Relaxed structures: R-3m MgCN2(01-12) on Pnma Ca2SiO4(100)

2 cells of MgCN2(01-12) on 1 of Ca2SiO4(100), with [01-1-1] along [001]; the film is strained by +4.0% and +0.2% in the plane and −0.2% along its normal. The learned potential PET-MAD placed the film on the substrate, for up to three pairs of terminations. DFT then relaxed up to 6 Å on each side of the interface, with the rest of the substrate held and the rest of the film rigid, and the same atoms of each slab alone.

The interface (14 C, 16 Ca, 14 Mg, 28 N, 32 O and 8 Si atoms), relaxed in r2SCAN+rVV10:
112
Lattice="5.0723 0 0 0 6.7451 0 0 0 51.84" pbc="T T F"
Ca 2.29 5.062 6.559
O 1.528 0.314 6.916
O 1.532 3.062 6.918
Si 2.108 1.687 7.615
O 3.705 1.685 7.816
O 3.593 5.06 8.251
Ca 5.015 0.055 8.687
Ca 5.016 3.319 8.685
O 1.408 1.686 9.13
O 1.275 5.059 9.645
Si 2.891 5.059 9.773
O 3.541 3.753 10.506
O 3.541 6.364 10.508
Ca 2.571 1.687 11.077
Ca 0.053 5.059 11.775
O 1.028 0.372 12.405
O 1.028 3 12.405
Si 0.366 1.686 13.144
O 3.812 1.686 13.186
O 4.046 5.059 13.788
Ca 2.536 0 14.225
Ca 2.536 3.373 14.225
O 1.026 1.686 14.663
O 1.26 5.059 15.264
Si 4.707 5.059 15.307
O 4.044 3.745 16.046
O 4.044 6.373 16.046
Ca 5.019 1.686 16.676
Ca 2.483 5.059 17.362
O 1.508 0.372 17.992
O 1.508 3 17.992
Si 2.17 1.686 18.731
O 3.796 1.686 18.773
O 3.563 5.059 19.375
Ca 0 0 19.812
Ca 0 3.373 19.812
O 1.51 1.686 20.25
O 1.276 5.059 20.851
Si 2.902 5.059 20.893
O 3.564 3.745 21.632
O 3.564 6.373 21.632
Ca 2.59 1.686 22.262
Ca 0.021 5.057 22.968
O 0.997 0.371 23.496
O 0.999 3 23.502
Si 0.357 1.685 24.225
O 3.814 1.685 24.415
O 3.932 5.052 24.988
Ca 2.468 3.412 25.405
Ca 2.47 6.698 25.388
O 1.077 1.681 25.715
O 1.165 5.063 26.197
Si 4.66 5.054 26.48
O 4.085 3.719 27.256
O 4.068 6.383 27.255
Ca 4.85 1.675 27.391
N 2.486 1.673 28.841
N 2.133 5.014 29.163
Mg 3.56 3.54 29.349
Mg 3.499 6.537 29.324
C 1.376 1.718 29.37
C 0.987 5.048 29.519
N 0.21 1.759 29.769
N 4.885 5.082 29.884
N 3.286 0.067 31.497
N 3.291 3.321 31.513
Mg 4.699 1.707 31.935
C 2.153 0.052 31.963
C 2.156 3.369 31.973
Mg 4.664 5.081 31.987
N 1.015 0.036 32.42
N 1.018 3.42 32.425
N 4.3 1.655 34.078
N 4.3 5.028 34.078
Mg 0.644 0.083 34.565
C 3.184 1.773 34.566
Mg 0.644 3.456 34.565
C 3.184 5.146 34.566
N 2.068 1.889 35.053
N 2.068 5.262 35.053
N 0.268 3.341 36.682
N 0.268 6.714 36.682
C 4.224 0.087 37.17
Mg 1.684 1.769 37.169
C 4.224 3.459 37.17
Mg 1.684 5.142 37.169
N 3.108 0.203 37.657
N 3.108 3.576 37.657
N 1.308 1.655 39.287
N 1.308 5.028 39.287
Mg 2.724 0.083 39.774
C 0.191 1.773 39.775
Mg 2.724 3.456 39.774
C 0.191 5.146 39.775
N 4.148 1.889 40.261
N 4.148 5.262 40.261
N 2.373 0.136 41.931
N 2.373 3.509 41.931
C 1.22 0.147 42.34
C 1.22 3.519 42.34
Mg 3.761 1.837 42.398
Mg 3.761 5.21 42.398
N 0.072 0.156 42.751
N 0.072 3.528 42.751
N 3.511 1.839 44.624
N 3.511 5.212 44.624
Mg 4.93 0.154 44.87
Mg 4.93 3.526 44.87
C 2.321 1.839 44.975
C 2.321 5.212 44.975
N 1.15 1.837 45.283
N 1.15 5.209 45.283

The strained slab of R-3m MgCN2(01-12) alone (14 C, 14 Mg and 28 N atoms), relaxed in r2SCAN+rVV10:
56
Lattice="5.0723 0 0 0 6.7451 0 0 0 30.24" pbc="T T F"
N 2.213 1.694 6.997
N 2.213 5.066 6.997
C 1.04 1.696 7.315
C 1.04 5.069 7.315
Mg 3.501 0.009 7.437
Mg 3.501 3.382 7.437
N 4.921 1.699 7.662
N 4.921 5.071 7.662
N 3.293 0.005 9.541
N 3.293 3.378 9.541
C 2.14 0.019 9.948
Mg 4.674 1.701 9.896
C 2.14 3.391 9.948
Mg 4.674 5.074 9.896
N 0.985 0.032 10.353
N 0.985 3.405 10.353
N 4.295 1.652 12.029
N 4.295 5.025 12.029
Mg 0.639 0.08 12.515
C 3.179 1.77 12.516
Mg 0.639 3.453 12.515
C 3.179 5.143 12.516
N 2.063 1.887 13.003
N 2.063 5.259 13.003
N 0.263 3.339 14.633
N 0.263 6.711 14.633
C 4.219 0.084 15.121
Mg 1.679 1.766 15.12
C 4.219 3.457 15.121
Mg 1.679 5.139 15.12
N 3.103 0.201 15.608
N 3.103 3.573 15.608
N 1.303 1.652 17.237
N 1.303 5.025 17.237
Mg 2.719 0.08 17.724
C 0.186 1.77 17.725
Mg 2.719 3.453 17.724
C 0.186 5.143 17.725
N 4.143 1.887 18.212
N 4.143 5.259 18.212
N 2.368 0.134 19.882
N 2.368 3.506 19.882
C 1.215 0.144 20.29
Mg 3.756 1.834 20.349
C 1.215 3.516 20.29
Mg 3.756 5.207 20.349
N 0.067 0.153 20.702
N 0.067 3.526 20.702
N 3.506 1.836 22.575
N 3.506 5.209 22.575
Mg 4.925 0.151 22.82
Mg 4.925 3.524 22.82
C 2.316 1.836 22.926
C 2.316 5.209 22.926
N 1.145 1.834 23.234
N 1.145 5.206 23.234
